Relaxed structures: KYRuH6

In KYRuH6, one K atom in 8 was replaced by Rb, Sr or Ba. All runs used one cell of 72 atoms, in which the atoms and the lattice relaxed.

Rb substituting for K in KYRuH6 (F-43m), 1 in 8, relaxed in r2SCAN:
{"group": "F-43m", "cell": {"a": 14.618}, "sites": [["H", "48h", 0.0079, 0.1249, 0.3751], ["H", "48h", 0.0092, 0.1273, 0.8727], ["H", "48h", 0.125, 0.125, 0.2581], ["H", "48h", 0.1258, 0.1258, 0.7567], ["K", "4b", 0, 0, 0.5], ["K", "24g", 0.0001, 0.25, 0.25], ["Rb", "4a", 0, 0, 0], ["Ru", "16e", 0.1249, 0.1249, 0.3751], ["Ru", "16e", 0.1264, 0.1264, 0.8736], ["Y", "4c", 0.25, 0.25, 0.25], ["Y", "4d", 0.25, 0.25, 0.75], ["Y", "24f", 0, 0, 0.2509]]}

Rb substituting for K in KYRuH6 (F-43m), 1 in 8, relaxed in PBEsol:
{"group": "F-43m", "cell": {"a": 14.487}, "sites": [["H", "48h", 0.0068, 0.1249, 0.3751], ["H", "48h", 0.0082, 0.1273, 0.8727], ["H", "48h", 0.125, 0.125, 0.257], ["H", "48h", 0.1258, 0.1258, 0.7556], ["K", "4b", 0, 0, 0.5], ["K", "24g", 0.0001, 0.25, 0.25], ["Rb", "4a", 0, 0, 0], ["Ru", "16e", 0.1249, 0.1249, 0.3751], ["Ru", "16e", 0.1264, 0.1264, 0.8736], ["Y", "4c", 0.25, 0.25, 0.25], ["Y", "4d", 0.25, 0.25, 0.75], ["Y", "24f", 0, 0, 0.2508]]}

Sr substituting for K in KYRuH6 (F-43m), 1 in 8, spin-polarized, relaxed in r2SCAN:
{"group": "F-43m", "cell": {"a": 14.581}, "sites": [["H", "48h", 0.0058, 0.1235, 0.8765], ["H", "48h", 0.0071, 0.1248, 0.3752], ["H", "48h", 0.1243, 0.1243, 0.7592], ["H", "48h", 0.125, 0.125, 0.2581], ["K", "4b", 0, 0, 0.5], ["K", "24g", 0.0001, 0.25, 0.25], ["Ru", "16e", 0.1232, 0.1232, 0.8768], ["Ru", "16e", 0.1247, 0.1247, 0.3753], ["Sr", "4a", 0, 0, 0], ["Y", "4c", 0.25, 0.25, 0.25], ["Y", "4d", 0.25, 0.25, 0.75], ["Y", "24f", 0, 0, 0.2547]]}

Sr substituting for K in KYRuH6 (F-43m), 1 in 8, spin-polarized, relaxed in PBEsol:
{"group": "F-43m", "cell": {"a": 14.448}, "sites": [["H", "48h", 0.0045, 0.1236, 0.8764], ["H", "48h", 0.0059, 0.1248, 0.3752], ["H", "48h", 0.1244, 0.1244, 0.7581], ["H", "48h", 0.125, 0.125, 0.2568], ["K", "4b", 0, 0, 0.5], ["K", "24g", 0.0001, 0.25, 0.25], ["Ru", "16e", 0.1232, 0.1232, 0.8768], ["Ru", "16e", 0.1248, 0.1248, 0.3752], ["Sr", "4a", 0, 0, 0], ["Y", "4c", 0.25, 0.25, 0.25], ["Y", "4d", 0.25, 0.25, 0.75], ["Y", "24f", 0, 0, 0.2544]]}

Ba substituting for K in KYRuH6 (F-43m), 1 in 8, spin-polarized, relaxed in r2SCAN:
{"group": "F-43m", "cell": {"a": 14.652}, "sites": [["Ba", "4a", 0, 0, 0], ["H", "48h", 0.0073, 0.1246, 0.3754], ["H", "48h", 0.0083, 0.127, 0.873], ["H", "48h", 0.125, 0.125, 0.2589], ["H", "48h", 0.1256, 0.1256, 0.7577], ["K", "4b", 0, 0, 0.5], ["K", "24g", 0.0003, 0.25, 0.25], ["Ru", "16e", 0.1245, 0.1245, 0.3755], ["Ru", "16e", 0.1255, 0.1255, 0.8745], ["Y", "4c", 0.25, 0.25, 0.25], ["Y", "4d", 0.25, 0.25, 0.75], ["Y", "24f", 0, 0, 0.2564]]}

Ba substituting for K in KYRuH6 (F-43m), 1 in 8, spin-polarized, relaxed in PBEsol:
{"group": "F-43m", "cell": {"a": 14.515}, "sites": [["Ba", "4a", 0, 0, 0], ["H", "48h", 0.0062, 0.1247, 0.3753], ["H", "48h", 0.007, 0.127, 0.873], ["H", "48h", 0.125, 0.125, 0.2576], ["H", "48h", 0.1256, 0.1256, 0.7566], ["K", "4b", 0, 0, 0.5], ["K", "24g", 0.0004, 0.25, 0.25], ["Ru", "16e", 0.1245, 0.1245, 0.3755], ["Ru", "16e", 0.1254, 0.1254, 0.8746], ["Y", "4c", 0.25, 0.25, 0.25], ["Y", "4d", 0.25, 0.25, 0.75], ["Y", "24f", 0, 0, 0.256]]}
